Relaxed crystal structures

BaAg2Hg2O4 (P4/nbm), relaxed in r2SCAN:
{"group": "P4/nbm", "origin": 2, "cell": {"a": 6.821, "c": 7.091}, "sites": [["Ag", "4e", 0, 0, 0], ["Ba", "2b", 0.25, 0.25, 0.5], ["Hg", "4h", 0.75, 0.25, 0.2795], ["O", "8m", 0.0419, 0.9581, 0.2887]]}

HgTeO3 (P-1), relaxed in r2SCANh:
{"group": "P-1", "cell": {"a": 6.23, "b": 7.382, "c": 7.593, "alpha": 93.48, "beta": 114.39, "gamma": 92.55}, "sites": [["Hg", "2i", 0.0523, 0.2202, 0.3418], ["Hg", "2i", 0.4328, 0.5607, 0.7329], ["Te", "2i", 0.0047, 0.3477, 0.8225], ["Te", "2i", 0.4702, 0.0223, 0.7409], ["O", "2i", 0.1998, 0.509, 0.3612], ["O", "2i", 0.2026, 0.5438, 0.9846], ["O", "2i", 0.2185, 0.3234, 0.6946], ["O", "2i", 0.2529, 0.9609, 0.4851], ["O", "2i", 0.2655, 0.9445, 0.8503], ["O", "2i", 0.3681, 0.1963, 0.2234]]}

LiHgAsO4 (I-4), relaxed in r2SCAN:
{"group": "I-4", "cell": {"a": 5.165, "c": 7.71}, "sites": [["Li", "2a", 0, 0, 0], ["Hg", "2b", 0, 0, 0.5], ["As", "2c", 0, 0.5, 0.25], ["O", "8g", 0.1675, 0.2856, 0.1271]]}

LiHgAsO4 (Cmcm), relaxed in r2SCAN:
{"group": "Cmcm", "cell": {"a": 6.252, "b": 8.911, "c": 6.429}, "sites": [["Hg", "4a", 0, 0, 0], ["As", "4c", 0, 0.3555, 0.25], ["Li", "4c", 0, 0.6565, 0.25], ["O", "8f", 0, 0.2518, 0.0301], ["O", "8g", 0.2092, 0.4787, 0.25]]}

NaHgAsO4 (Cmcm), relaxed in r2SCAN:
{"group": "Cmcm", "cell": {"a": 6.056, "b": 9.616, "c": 6.63}, "sites": [["Na", "4a", 0, 0, 0], ["Hg", "4c", 0, 0.3021, 0.25], ["As", "4c", 0, 0.6347, 0.25], ["O", "8f", 0, 0.2487, 0.5545], ["O", "8g", 0.2265, 0.5346, 0.25]]}

NaHgAsO4 (Cmcm), relaxed in r2SCAN:
{"group": "Cmcm", "cell": {"a": 6.096, "b": 8.945, "c": 7.225}, "sites": [["Hg", "4a", 0, 0, 0], ["As", "4c", 0, 0.3428, 0.25], ["Na", "4c", 0, 0.6826, 0.25], ["O", "8f", 0, 0.2388, 0.0543], ["O", "8g", 0.2239, 0.4557, 0.25]]}

LiHgAsO4 (Cmcm), relaxed in r2SCAN:
{"group": "Cmcm", "cell": {"a": 5.821, "b": 9.023, "c": 6.64}, "sites": [["Li", "4a", 0, 0, 0], ["Hg", "4c", 0, 0.3021, 0.25], ["As", "4c", 0, 0.6473, 0.25], ["O", "8f", 0, 0.2305, 0.5542], ["O", "8g", 0.2357, 0.5382, 0.25]]}
